Relaxed structures from a DFT study of a Si dangling bond (backed by three Si) near the interface of HfSiO4 on Si(001)

They can include metastable forms and reference structures, such as a clean host or a free molecule. Learned potentials proposed many of the starting structures, and made any amorphous part.

A reaction's end (H5Hf19O88Si123, charge +1), relaxed in r2SCAN:
235
Lattice="10.8885 0 0 0 10.8885 0 -1.2979 0.0441 32.6726" pbc="T T T"
O 1.203 3.967 0.042
O 3.559 6.819 0.026
O 9.233 1.455 0.134
Si 4.805 5.788 0.428
Si 0.246 5.246 0.459
Si 5.627 10.268 0.459
Si 8.105 2.534 0.639
Si 7.429 8.668 0.635
Si 10.331 0.373 0.693
Si 2.271 2.907 0.735
Si 2.552 7.936 0.741
Si 9.328 4.206 1.742
Si 6.478 1.267 1.762
Si 6.437 6.886 1.787
Si 3.836 4.166 1.898
Si 3.845 9.544 1.859
Si 9.188 9.587 1.886
Si 1.038 1.431 2.034
Si 1.1 6.741 2.067
Si 5.184 2.705 3.15
Si 7.879 5.508 3.089
Si 2.461 0.014 3.226
Si 10.555 8.191 3.226
Si 7.851 0.047 3.278
Si 10.581 2.862 3.29
Si 5.123 8.164 3.285
Si 2.502 5.441 3.388
Si 6.558 4.102 4.498
Si 3.801 1.401 4.574
Si 9.222 1.442 4.601
Si 9.184 6.835 4.566
Si 1.078 9.542 4.57
Si 6.498 9.551 4.621
Si 1.078 4.115 4.688
Si 3.819 6.841 4.699
Si 10.61 0.048 5.918
Si 5.214 5.443 5.944
Si 5.14 0.04 5.958
Si 2.441 2.723 5.984
Si 7.874 2.785 5.953
Si 10.57 5.504 5.959
Si 2.42 8.212 5.987
Si 7.859 8.186 5.967
Si 1.071 1.37 7.339
Si 6.514 1.407 7.299
Si 3.819 4.107 7.301
Si 9.235 4.129 7.334
Si 6.527 6.814 7.347
Si 1.048 6.851 7.319
Si 3.786 9.574 7.343
Si 9.248 9.568 7.281
Si 7.878 0.03 8.639
Si 2.438 5.479 8.638
Si 2.428 0.029 8.718
Si -0.29 2.753 8.684
Si 5.169 2.76 8.669
Si 7.888 5.471 8.72
Si -0.296 8.217 8.667
Si 5.148 8.191 8.69
Si 3.822 1.411 10.033
Si 9.21 1.383 10.025
Si 1.101 4.125 10.02
Si 3.767 6.827 10.041
Si 9.251 6.863 10.046
Si 6.539 9.561 10.032
Si 6.506 4.104 10.066
Si 1.059 9.538 10.058
Si -0.323 0.017 11.375
Si 5.182 0.047 11.383
Si 7.845 2.711 11.418
Si 2.489 2.791 11.383
Si -0.256 5.5 11.37
Si 5.136 5.481 11.405
Si 2.416 8.176 11.429
Si 7.884 8.202 11.42
Si 1.099 1.389 12.628
Si 9.244 4.125 12.66
Si 3.827 9.567 12.716
Si 6.486 1.365 12.847
Si 3.826 4.131 12.825
Si 1.065 6.816 12.825
Si 6.491 6.841 12.761
Si 9.228 9.569 12.801
Si -0.234 2.765 13.926
Si 2.436 0.051 14.002
Si 7.85 5.41 14.039
Si 5.165 8.255 14.136
Si 5.149 2.755 14.239
Si 2.464 5.484 14.201
Si -0.324 8.187 14.167
Si 7.848 10.875 14.213
Si 9.319 1.459 15.299
Si 1.051 4.044 15.415
Si 9.085 6.831 15.43
Si 1.148 9.579 15.407
Si 3.663 1.386 15.505
Si 3.856 6.878 15.544
Si 6.599 4.083 15.573
Si 6.518 9.503 15.682
Si -0.126 0.211 16.619
Si -0.505 5.307 16.58
Si 5.621 5.884 16.713
Si 8.353 2.979 16.792
Si 2.735 8.529 16.814
Si 4.893 10.795 16.822
Si 2.014 2.458 16.885
Si 7.317 7.552 16.878
O 9.356 4.212 17.256
O 0.899 1.291 17.402
O 3.844 9.644 17.535
H 9.98 10.349 17.632
O 0.319 6.183 17.674
O 5.353 0.822 18.11
O 8.194 2.057 18.104
H 5.249 5.534 18.106
O 2.077 8.204 18.284
O 2.384 2.999 18.369
O 7.624 7.546 18.497
Hf 0.576 7.168 19.306
O 3.141 0.643 19.621
Si 4.774 1 19.603
O -0.325 0.459 19.843
O 9.903 8.566 19.772
Hf 8.827 1.735 19.948
Hf 1.504 2.094 19.947
Hf 3.187 9.411 19.857
O 9.8 5.888 20.008
O -0.132 3.258 20.14
O 4.147 7.733 20.1
O 5.083 2.446 20.23
O 4.316 5.048 20.245
O 7.507 0.392 20.305
O 1.93 6.255 20.334
Hf 8.239 7.297 20.346
O 1.264 9.227 20.332
O 8.311 3.642 20.47
Si -0.237 9.847 20.501
O 5.194 10.537 20.469
Si 9.708 4.391 20.722
Si 3.502 6.37 20.734
Si 4.221 3.616 20.991
O 2.685 3.155 21.085
O 7.586 8.987 21.268
Si 6.613 10.364 21.43
O 7.034 6.232 21.656
O 1.372 0.947 21.891
O 9.329 1.659 22.124
O 3.159 9.748 22.051
O -0.632 9.901 22.069
O 9.964 4.735 22.297
O 3.613 6.566 22.319
O 9.284 7.363 22.356
O 4.886 3.881 22.486
O 5.726 9.239 22.609
Si 2.653 0.28 22.702
O 6.901 0.561 22.654
O 3.828 1.331 22.926
Si 8.003 1.663 23.123
Si 9.652 6.034 23.223
Hf 7.331 7.996 23.179
Hf -0.192 0.402 23.295
Hf 6.547 5.043 23.296
Hf 4.119 8.188 23.313
O 7.317 3.105 23.365
O 5.728 6.959 23.901
O 2.065 7.992 24.023
O 8.238 5.886 24.052
O 1.844 10.886 24.098
Hf 4.578 2.675 24.162
O 0.027 6.182 24.201
O 8.88 0.978 24.361
O 7.823 9.124 24.668
Si 1.336 6.809 24.883
O 5.726 1.342 25.003
O -0.239 10.013 24.964
O 5.616 4.387 25.162
O 2.439 5.657 25.21
O 3.966 9.178 25.197
O 3.032 3.104 25.327
Hf 1.721 9.428 25.697
Hf 8.849 10.306 25.771
Si 2.543 4.379 26.196
O 0.974 7.672 26.211
Si 5.932 1.119 26.561
Si 4.532 9.312 26.706
O 7.448 0.646 26.932
O 1.089 4.255 26.938
O -1.049 1.146 26.96
O 5.013 10.797 27.047
O 5.74 8.28 27.14
Hf 5.714 4.425 27.17
O 1.227 10.596 27.242
O 5.696 2.506 27.32
O 3.605 4.611 27.438
O 8.944 9.075 27.379
O 3.222 9.069 27.602
O 7.635 4.767 27.699
Si 0.216 0.738 27.828
O 1.111 1.994 28.416
O 5.175 6.168 28.644
Si 5.676 7.684 28.642
Hf 8.414 1.133 28.665
O 9.553 3.197 28.849
Hf 0.599 4.09 28.772
Si 8.657 4.598 28.937
Si 8.556 8.963 28.904
O -0.917 5.608 29.042
O 3.537 0.845 29.07
O 7.375 7.65 29.115
O -0.607 0.25 29.181
O 7.813 10.267 29.436
O 5.265 3.825 29.543
Si 2.305 1.689 29.582
O 1.619 5.704 29.642
Hf 3.668 5.014 29.707
O 4.921 8.581 29.696
Hf 3.322 9.792 29.7
O 7.214 2.118 29.799
O 2.404 3.301 29.888
H 7.541 7.077 29.887
O -1.105 8.486 29.859
O 1.598 8.762 29.944
O 7.716 4.628 30.279
Si 6.563 3.439 30.432
Hf 0.229 7.019 30.436
O 1.579 0.655 30.611
Hf 0.192 10.11 30.789
O 3.966 5.395 31.579
O 3.834 10.278 31.577
O -0.966 6.123 31.713
H 6.566 8.308 31.936
O 6.141 3.254 31.965
O -1.083 10.818 32.029
O 0.386 8.446 32.081
H 1.676 2.254 32.31

A reaction's end (H5Hf19O88Si123, charge +1), relaxed in r2SCAN:
235
Lattice="10.8885 0 0 0 10.8885 0 -1.2979 0.0441 32.6726" pbc="T T T"
O 9.244 1.449 0.142
O 1.201 3.948 0.06
O 3.585 6.835 0.071
Si 0.251 5.239 0.437
Si 4.799 5.775 0.403
Si 5.539 10.348 0.465
Si 8.108 2.534 0.618
Si 10.377 0.4 0.662
Si 2.284 2.898 0.729
Si 2.53 7.939 0.709
Si 7.289 8.801 1.062
Si 9.332 4.202 1.726
Si 6.471 1.293 1.758
Si 6.425 6.822 1.837
Si 3.842 4.163 1.896
Si 3.796 9.55 1.858
Si 9.275 9.583 1.892
Si 1.051 1.439 2.046
Si 1.105 6.729 2.055
Si 7.904 5.481 3.115
Si 2.448 0.014 3.246
Si 5.182 2.711 3.16
Si 7.816 0.029 3.262
Si 10.579 2.865 3.284
Si 5.102 8.192 3.289
Si 10.581 8.156 3.252
Si 2.502 5.433 3.381
Si 6.561 4.089 4.514
Si 3.802 1.399 4.583
Si 9.236 1.424 4.587
Si 9.188 6.824 4.586
Si 1.083 9.533 4.59
Si 6.489 9.544 4.64
Si 1.079 4.11 4.689
Si 3.817 6.822 4.701
Si 10.607 0.035 5.925
Si 5.137 0.04 5.973
Si 2.44 2.72 5.989
Si 7.875 2.757 5.951
Si 5.22 5.437 5.952
Si 10.578 5.494 5.97
Si 2.429 8.202 5.997
Si 7.859 8.177 5.976
Si 1.071 1.365 7.342
Si 6.515 1.399 7.312
Si 3.818 4.103 7.306
Si 9.24 4.111 7.332
Si 1.053 6.841 7.329
Si 9.244 9.561 7.291
Si 6.527 6.808 7.358
Si 3.788 9.567 7.353
Si 2.44 5.472 8.648
Si 2.426 0.022 8.722
Si 7.878 0.022 8.651
Si -0.288 2.744 8.691
Si 5.169 2.758 8.674
Si 7.89 5.458 8.72
Si -0.295 8.21 8.672
Si 5.15 8.185 8.701
Si 3.822 1.406 10.035
Si 9.211 1.377 10.033
Si 1.102 4.118 10.027
Si 3.767 6.822 10.049
Si 9.251 6.853 10.048
Si 6.539 9.554 10.042
Si 6.507 4.099 10.072
Si 1.058 9.533 10.065
Si 5.18 0.042 11.388
Si 7.845 2.706 11.423
Si 2.491 2.786 11.388
Si -0.255 5.494 11.374
Si 5.138 5.478 11.412
Si 2.416 8.172 11.436
Si 7.885 8.192 11.425
Si -0.322 10.9 11.382
Si 1.1 1.385 12.632
Si 9.243 4.122 12.665
Si 3.826 9.563 12.722
Si 3.826 4.128 12.83
Si 1.065 6.811 12.829
Si 6.491 6.837 12.77
Si 9.228 9.562 12.805
Si 6.484 1.361 12.85
Si -0.233 2.763 13.929
Si 2.436 0.048 14.006
Si 7.85 5.407 14.046
Si 5.164 8.252 14.144
Si 5.149 2.752 14.243
Si 2.465 5.481 14.207
Si -0.325 8.18 14.169
Si 7.845 10.87 14.213
Si 9.313 1.456 15.294
Si 1.049 4.044 15.419
Si 9.083 6.829 15.435
Si 1.147 9.573 15.404
Si 3.663 1.387 15.506
Si 6.598 4.082 15.578
Si 3.852 6.878 15.552
Si 6.517 9.502 15.687
Si -0.134 0.203 16.609
Si -0.502 5.31 16.587
Si 5.619 5.882 16.717
Si 8.354 2.975 16.795
Si 2.731 8.534 16.824
Si 4.893 10.797 16.825
Si 2.009 2.453 16.886
Si 7.316 7.552 16.888
O 9.357 4.21 17.25
O 0.895 1.282 17.373
O 3.844 9.647 17.521
H 9.974 10.343 17.624
O 0.32 6.19 17.672
O 5.352 0.826 18.11
O 8.195 2.047 18.096
H 5.245 5.526 18.107
O 2.063 8.219 18.284
O 2.373 2.995 18.366
O 7.622 7.548 18.5
Hf 0.572 7.176 19.315
O 3.14 0.651 19.616
Si 4.773 1.008 19.605
O -0.325 0.463 19.835
O 9.9 8.575 19.77
Hf 3.183 9.425 19.891
Hf 8.826 1.734 19.954
Hf 1.506 2.109 19.973
O 9.8 5.896 20.005
O -0.128 3.271 20.142
O 4.147 7.743 20.08
O 5.081 2.457 20.226
O 4.323 5.057 20.242
O 7.499 0.397 20.302
O 1.935 6.263 20.326
O 1.257 9.225 20.342
O 8.31 3.648 20.448
Hf 8.234 7.303 20.363
Si -0.242 9.854 20.504
O 5.189 10.546 20.473
Si 9.702 4.398 20.718
Si 3.509 6.381 20.728
Si 4.23 3.63 20.998
O 2.69 3.178 21.087
O 7.585 8.996 21.274
Si 6.609 10.372 21.44
O 7.033 6.237 21.655
O 1.377 0.959 21.881
O 9.323 1.674 22.106
O 3.159 9.765 22.051
O -0.64 9.918 22.068
O 9.947 4.739 22.294
O 3.619 6.584 22.309
O 9.285 7.37 22.351
O 4.892 3.893 22.491
O 5.723 9.252 22.612
Si 2.658 0.302 22.706
O 6.904 0.575 22.655
O 3.831 1.354 22.913
Si 8.007 1.678 23.12
Si 9.651 6.042 23.223
Hf 7.335 8.011 23.195
Hf -0.192 0.414 23.301
Hf 6.543 5.053 23.311
Hf 4.121 8.197 23.326
O 7.314 3.115 23.368
O 5.726 6.972 23.904
O 2.063 7.998 24.011
O 8.237 5.905 24.053
O 1.843 10.911 24.095
Hf 4.582 2.681 24.178
O 0.032 6.184 24.19
O 8.896 1.006 24.351
O 7.828 9.143 24.667
Si 1.337 6.82 24.878
O -0.237 10.029 24.947
O 5.686 1.313 25.012
O 5.62 4.393 25.163
O 2.443 5.67 25.208
O 3.945 9.206 25.186
O 3.027 3.117 25.323
Hf 1.721 9.441 25.698
Hf 8.856 10.33 25.781
Si 2.538 4.391 26.195
O 0.969 7.682 26.202
Si 5.911 1.106 26.575
Si 4.526 9.277 26.7
O 7.445 0.677 26.92
O -1.046 1.181 26.947
O 1.08 4.269 26.926
O 5.664 8.186 27.076
O 5.048 10.747 27.077
Hf 5.724 4.43 27.184
O 1.219 10.623 27.221
O 5.64 2.503 27.307
O 3.595 4.616 27.443
O 8.999 9.186 27.395
O 3.184 9.093 27.575
O 7.64 4.72 27.72
Si 0.22 0.775 27.809
O 1.149 2.008 28.395
O 5.202 6.149 28.639
Si 5.818 7.656 28.624
Hf 8.415 1.096 28.667
Hf 0.615 4.087 28.767
O 9.583 3.208 28.873
Si 8.488 8.896 28.886
Si 8.661 4.6 28.965
O 7.407 7.676 28.983
O 3.554 0.832 29.082
O -0.908 5.614 29.051
O -0.578 0.304 29.179
O 5.258 3.809 29.549
O 7.855 10.265 29.466
Si 2.324 1.69 29.579
O 1.631 5.715 29.634
O 4.943 8.56 29.626
Hf 3.367 9.756 29.645
Hf 3.695 5.045 29.668
O 7.188 2.068 29.793
O -1.071 8.509 29.806
O 2.423 3.305 29.89
O 1.626 8.767 29.94
O 7.743 4.549 30.314
Si 6.563 3.403 30.415
Hf 0.184 7.013 30.369
O 1.584 0.672 30.619
Hf 0.204 10.102 30.722
H 7.277 6.819 31.518
O 3.984 5.409 31.578
O 3.877 10.255 31.579
O -0.954 6.112 31.712
H 6.627 6.925 31.868
O 6.123 3.216 31.956
O -1.04 10.798 32.038
O 0.384 8.433 32.056
H 1.687 2.234 32.313

A reaction's end (H5Hf19O88Si123, charge +1), relaxed in HSE06:
235
Lattice="10.8885 0 0 0 10.8885 0 -1.2979 0.0441 32.6726" pbc="T T T"
O 1.208 3.923 0.101
O 3.575 6.804 0.061
O 9.267 1.41 0.152
Si 4.817 5.77 0.437
Si 0.254 5.204 0.493
Si 8.128 2.486 0.628
Si 5.689 10.252 0.554
Si 10.385 0.352 0.709
Si 2.545 7.908 0.75
Si 7.462 8.651 0.747
Si 2.287 2.869 0.763
Si 9.332 4.168 1.746
Si 6.526 1.251 1.814
Si 6.447 6.846 1.82
Si 3.86 4.137 1.906
Si 3.85 9.515 1.87
Si 9.248 9.577 1.929
Si 1.06 1.409 2.077
Si 1.116 6.707 2.093
Si 7.898 5.474 3.106
Si 5.209 2.688 3.172
Si 7.894 0.028 3.314
Si 10.59 2.843 3.307
Si 5.133 8.142 3.3
Si 10.588 8.162 3.26
Si 2.484 10.875 3.251
Si 2.528 5.412 3.401
Si 6.577 4.083 4.52
Si 3.822 1.382 4.588
Si 9.249 1.428 4.633
Si 9.199 6.811 4.579
Si 1.103 9.52 4.596
Si 6.517 9.529 4.63
Si 1.093 4.097 4.698
Si 3.835 6.819 4.714
Si 10.634 0.031 5.936
Si 5.162 0.023 5.966
Si 2.455 2.705 5.991
Si 7.892 2.769 5.972
Si 5.232 5.426 5.957
Si 10.588 5.487 5.968
Si 2.441 8.192 6.004
Si 7.874 8.165 5.975
Si 1.09 1.356 7.349
Si 6.528 1.393 7.308
Si 3.831 4.093 7.303
Si 9.251 4.117 7.344
Si 1.061 6.837 7.327
Si 3.804 9.561 7.35
Si 9.261 9.552 7.285
Si 6.541 6.8 7.357
Si 7.893 0.017 8.639
Si 2.451 5.466 8.638
Si 2.445 0.016 8.722
Si -0.275 2.741 8.687
Si 5.18 2.749 8.669
Si 7.902 5.46 8.725
Si -0.285 8.206 8.668
Si 5.164 8.18 8.694
Si 3.833 1.404 10.031
Si 9.221 1.374 10.022
Si 1.113 4.117 10.016
Si 3.776 6.819 10.037
Si 9.261 6.857 10.045
Si 6.551 9.553 10.028
Si 6.515 4.095 10.062
Si 1.069 9.53 10.056
Si 5.194 0.041 11.373
Si 7.853 2.703 11.409
Si 2.5 2.787 11.375
Si -0.245 5.494 11.36
Si 5.145 5.476 11.397
Si 2.425 8.17 11.421
Si 7.893 8.196 11.414
Si -0.315 10.898 11.369
Si 1.105 1.388 12.613
Si 9.248 4.125 12.642
Si 3.836 9.564 12.7
Si 6.492 1.359 12.835
Si 3.832 4.13 12.813
Si 1.071 6.813 12.812
Si 6.496 6.842 12.751
Si 9.232 9.565 12.792
Si -0.233 2.765 13.903
Si 2.448 0.052 13.977
Si 7.858 5.415 14.02
Si -0.32 8.183 14.15
Si 5.168 8.255 14.123
Si 5.155 2.754 14.218
Si 2.471 5.486 14.185
Si 7.847 10.869 14.2
Si 9.316 1.461 15.271
Si 1.047 4.052 15.386
Si 9.085 6.835 15.417
Si 1.154 9.583 15.37
Si 3.667 1.392 15.48
Si 6.602 4.092 15.54
Si 3.857 6.885 15.528
Si 6.51 9.504 15.671
Si -0.12 0.215 16.576
Si -0.506 5.308 16.562
Si 5.623 5.885 16.684
Si 2.008 2.464 16.843
Si 8.345 2.984 16.754
Si 2.728 8.541 16.795
Si 4.882 10.803 16.811
Si 7.312 7.556 16.862
O 9.356 4.205 17.216
O 0.905 1.292 17.351
O 3.825 9.661 17.515
H 10 10.347 17.593
O 0.304 6.171 17.673
O 5.329 0.831 18.103
O 8.162 2.072 18.066
H 5.249 5.52 18.072
O 2.36 3.018 18.323
O 2.05 8.224 18.253
O 7.609 7.556 18.48
Hf 0.56 7.19 19.283
O 3.121 0.676 19.604
Si 4.751 1.03 19.591
O 9.878 8.584 19.748
O -0.382 0.489 19.797
Hf 3.161 9.443 19.843
Hf 8.778 1.763 19.913
Hf 1.485 2.141 19.911
O 9.776 5.919 19.998
O 4.131 7.769 20.036
O -0.163 3.285 20.121
O 5.052 2.478 20.215
O 4.3 5.088 20.24
O 7.46 0.423 20.292
O 1.922 6.313 20.33
Hf 8.212 7.325 20.337
O 1.23 9.274 20.284
O 8.281 3.677 20.42
Si -0.272 9.881 20.452
O 5.156 10.569 20.468
Si 9.674 4.417 20.693
Si 3.499 6.425 20.707
O 2.662 3.2 21.047
Si 4.197 3.655 20.979
O 7.536 9.012 21.262
Si 6.576 10.393 21.418
O 7.005 6.277 21.661
O 1.338 0.998 21.829
O 3.122 9.788 22.036
O -0.671 9.951 22.014
O 9.264 1.703 22.093
O 9.907 4.752 22.271
O 3.635 6.657 22.284
O 9.254 7.388 22.349
O 4.849 3.915 22.479
Si 2.613 0.333 22.648
O 6.866 0.581 22.642
O 5.68 9.267 22.625
O 3.78 1.372 22.928
Si 7.95 1.695 23.108
Hf -0.256 0.468 23.222
Si 9.615 6.049 23.202
Hf 7.298 8.025 23.172
O 7.248 3.125 23.341
Hf 6.508 5.08 23.298
Hf 4.092 8.222 23.363
O 5.697 6.994 23.915
O 1.768 0.049 24.021
O 8.208 5.909 24.038
O 2 7.984 23.958
Hf 4.59 2.692 24.161
O 0.004 6.158 24.167
O 8.849 1.03 24.335
O 7.79 9.138 24.669
Si 1.303 6.8 24.853
O -0.319 10.05 24.864
O 5.732 1.35 24.993
O 5.621 4.41 25.16
O 2.42 5.678 25.207
O 3.055 3.141 25.326
O 3.785 9.108 25.351
Hf 1.544 9.457 25.528
Hf 8.793 10.343 25.764
O 0.918 7.689 26.15
Si 2.557 4.405 26.2
Si 5.904 1.117 26.556
Si 4.479 9.284 26.815
O 7.425 0.659 26.946
O -1.008 1.096 26.948
O 1.115 4.248 26.946
O 4.971 10.794 26.992
O 5.734 8.284 27.14
Hf 5.728 4.427 27.184
O 1.289 10.553 27.179
O 5.639 2.513 27.285
O 3.623 4.656 27.436
O 9.03 9.18 27.371
O 7.638 4.727 27.741
Si 0.269 0.686 27.801
O 3.402 9.003 27.954
O 1.172 1.947 28.381
Si 5.91 7.654 28.623
Hf 8.455 1.068 28.675
O 5.173 6.229 28.689
O 9.576 3.16 28.847
Hf 0.613 4.053 28.775
Si 8.568 8.87 28.87
Si 8.665 4.561 28.977
O 7.484 7.644 28.989
O 3.631 0.867 29.098
O -0.895 5.551 29.08
O -0.528 0.242 29.175
O 5.286 3.833 29.536
O 7.909 10.217 29.47
Si 2.356 1.673 29.554
O 7.183 2.04 29.742
Hf 3.692 5.031 29.705
O 1.627 5.669 29.656
O -1.009 8.467 29.795
O 5.19 8.638 29.796
Hf 3.322 9.858 29.805
O 2.413 3.277 29.882
O 1.667 8.743 30.069
O 7.758 4.497 30.325
Si 6.571 3.362 30.413
O 1.696 0.535 30.542
Hf 0.206 6.958 30.459
H 5.734 8.79 30.588
Hf 0.193 10.042 30.769
O 3.974 5.395 31.587
O 4.034 10.239 31.636
O -0.951 6.063 31.749
O 6.136 3.139 31.942
H 6.584 8.332 32.021
O 0.347 8.393 32.108
O -0.998 10.818 32.06
H 1.656 2.204 32.318

A reaction's end (H5Hf19O88Si123, charge +1), relaxed in HSE06:
235
Lattice="10.8885 0 0 0 10.8885 0 -1.2979 0.0441 32.6726" pbc="T T T"
O 1.193 3.945 0.086
O 3.585 6.83 0.084
O 9.24 1.435 0.152
Si 4.794 5.764 0.408
Si 0.243 5.232 0.461
Si 5.54 10.348 0.49
Si 8.11 2.521 0.623
Si 10.368 0.384 0.679
Si 2.274 2.895 0.75
Si 2.528 7.928 0.72
Si 7.301 8.777 0.985
Si 9.33 4.19 1.736
Si 6.483 1.285 1.781
Si 6.418 6.809 1.822
Si 3.837 4.159 1.906
Si 3.799 9.535 1.871
Si 9.255 9.602 1.922
Si 1.042 1.43 2.058
Si 1.101 6.726 2.067
Si 7.901 5.478 3.112
Si 5.181 2.707 3.166
Si 2.45 0.008 3.251
Si 7.836 0.041 3.289
Si 10.575 2.859 3.295
Si 5.112 8.17 3.285
Si 10.571 8.159 3.253
Si 2.503 5.434 3.39
Si 6.558 4.091 4.514
Si 3.8 1.396 4.584
Si 9.23 1.435 4.607
Si 9.184 6.822 4.583
Si 1.077 9.532 4.59
Si 6.492 9.54 4.631
Si 1.077 4.109 4.69
Si 3.818 6.827 4.704
Si 10.607 0.038 5.926
Si 5.217 5.437 5.949
Si 5.136 0.035 5.964
Si 2.437 2.718 5.987
Si 7.873 2.77 5.959
Si 10.574 5.493 5.966
Si 2.425 8.203 5.993
Si 7.856 8.175 5.972
Si 1.069 1.364 7.339
Si 6.512 1.398 7.303
Si 3.816 4.102 7.299
Si 9.236 4.118 7.335
Si 1.05 6.842 7.322
Si 3.785 9.568 7.346
Si 9.243 9.56 7.283
Si 6.524 6.807 7.352
Si 7.876 0.022 8.638
Si 2.438 5.472 8.636
Si 2.425 0.023 8.715
Si -0.291 2.745 8.682
Si 5.165 2.755 8.664
Si 7.887 5.462 8.716
Si -0.298 8.211 8.662
Si 5.147 8.185 8.689
Si 3.818 1.407 10.024
Si 9.208 1.377 10.019
Si 1.101 4.118 10.012
Si 3.764 6.823 10.035
Si 9.249 6.857 10.037
Si 6.537 9.554 10.026
Si 6.503 4.098 10.059
Si 1.056 9.533 10.052
Si 5.178 0.043 11.368
Si 7.841 2.705 11.407
Si 2.488 2.788 11.373
Si -0.257 5.493 11.355
Si 5.134 5.477 11.393
Si 2.413 8.172 11.419
Si 7.881 8.195 11.409
Si -0.326 10.9 11.366
Si 1.096 1.386 12.613
Si 9.24 4.123 12.641
Si 6.487 6.838 12.748
Si 3.825 9.564 12.699
Si 6.479 1.36 12.83
Si 3.824 4.129 12.811
Si 1.062 6.808 12.807
Si 9.223 9.564 12.785
Si -0.24 2.765 13.905
Si 2.438 0.049 13.98
Si 7.847 5.408 14.019
Si -0.329 8.177 14.14
Si 5.163 8.253 14.118
Si 5.147 2.753 14.22
Si 2.463 5.483 14.184
Si 7.836 10.867 14.191
Si 9.303 1.456 15.265
Si 1.046 4.046 15.391
Si 9.078 6.83 15.406
Si 1.146 9.568 15.366
Si 3.662 1.389 15.481
Si 6.6 4.083 15.549
Si 3.853 6.882 15.522
Si 6.509 9.498 15.665
Si -0.138 0.197 16.56
Si -0.507 5.311 16.555
Si 5.62 5.884 16.682
Si 8.351 2.975 16.769
Si 2.729 8.538 16.795
Si 4.885 10.798 16.805
Si 1.998 2.447 16.852
Si 7.316 7.551 16.864
O 9.354 4.209 17.207
O 0.893 1.272 17.311
O 3.832 9.653 17.496
H 9.981 10.341 17.585
O 0.301 6.188 17.651
O 5.34 0.819 18.094
O 8.197 2.063 18.08
H 5.238 5.521 18.068
O 2.345 2.98 18.337
O 2.061 8.219 18.252
O 7.628 7.545 18.473
Hf 0.575 7.176 19.283
O 3.141 0.659 19.606
Si 4.772 1.012 19.59
O -0.339 0.464 19.813
O 9.903 8.572 19.752
Hf 8.817 1.741 19.937
Hf 3.183 9.43 19.866
Hf 1.511 2.121 19.964
O 9.802 5.899 19.996
O 4.142 7.749 20.046
O -0.13 3.271 20.138
O 5.076 2.463 20.206
O 4.328 5.067 20.234
O 7.488 0.409 20.294
O 1.941 6.272 20.297
Hf 8.234 7.307 20.34
O 1.257 9.235 20.305
O 8.316 3.655 20.438
Si -0.242 9.857 20.478
O 5.185 10.553 20.461
Si 9.705 4.404 20.708
Si 3.509 6.394 20.704
Si 4.234 3.638 20.983
O 2.697 3.189 21.069
O 7.574 8.998 21.254
Si 6.606 10.377 21.425
O 7.041 6.247 21.647
O 1.371 0.967 21.866
O 3.153 9.772 22.036
O -0.632 9.919 22.039
O 9.313 1.669 22.098
O 9.948 4.748 22.281
O 3.617 6.616 22.281
O 9.279 7.375 22.335
O 4.893 3.893 22.477
O 6.902 0.57 22.646
O 5.719 9.255 22.601
Si 2.646 0.305 22.688
O 3.81 1.359 22.92
Si 8 1.675 23.111
Si 9.646 6.049 23.205
Hf 7.33 8.012 23.173
Hf -0.205 0.413 23.278
Hf 6.548 5.053 23.297
Hf 4.119 8.205 23.325
O 7.313 3.112 23.353
O 5.724 6.973 23.882
O 8.237 5.909 24.037
O 2.061 7.992 24.008
O 1.822 10.905 24.068
Hf 4.572 2.691 24.17
O 0.026 6.191 24.173
O 8.889 1.001 24.339
O 7.836 9.129 24.657
Si 1.325 6.819 24.871
O -0.253 10.035 24.931
O 5.685 1.335 25.007
O 5.622 4.397 25.15
O 2.421 5.669 25.216
O 3.915 9.193 25.209
O 3.024 3.128 25.319
Hf 1.688 9.447 25.669
Hf 8.839 10.324 25.773
Si 2.53 4.391 26.199
O 0.951 7.689 26.184
Si 5.904 1.116 26.565
Si 4.502 9.293 26.719
O 7.428 0.663 26.921
O 1.082 4.254 26.938
O -1.063 1.166 26.957
O 5.651 8.218 27.104
O 5.017 10.773 27.054
Hf 5.719 4.437 27.175
O 1.21 10.629 27.195
O 5.65 2.514 27.298
O 3.594 4.617 27.439
O 8.977 9.184 27.398
O 3.189 9.102 27.624
O 7.63 4.729 27.728
Si 0.209 0.76 27.811
O 1.128 1.993 28.408
O 5.181 6.157 28.636
Si 5.798 7.661 28.638
Hf 8.405 1.088 28.667
Hf 0.596 4.076 28.772
O 9.562 3.201 28.871
Si 8.479 8.891 28.889
Si 8.643 4.591 28.973
O 7.385 7.684 29.009
O 3.535 0.824 29.102
O -0.922 5.595 29.068
O -0.586 0.285 29.177
O 7.853 10.258 29.478
Si 2.302 1.679 29.589
O 5.252 3.813 29.555
O 1.609 5.699 29.644
Hf 3.68 5.032 29.673
O 4.943 8.548 29.675
Hf 3.353 9.755 29.672
O 7.179 2.067 29.785
O -1.083 8.496 29.81
O 2.404 3.294 29.886
O 1.616 8.771 29.959
O 7.726 4.545 30.319
Si 6.554 3.394 30.418
Hf 0.164 6.996 30.39
O 1.572 0.658 30.628
Hf 0.186 10.09 30.734
O 3.963 5.399 31.578
H 6.122 8.573 31.602
O 3.899 10.255 31.6
O -0.966 6.104 31.735
H 6.774 8.302 31.933
O 6.124 3.197 31.958
O 0.381 8.418 32.063
O -1.05 10.781 32.054
H 1.67 2.236 32.326
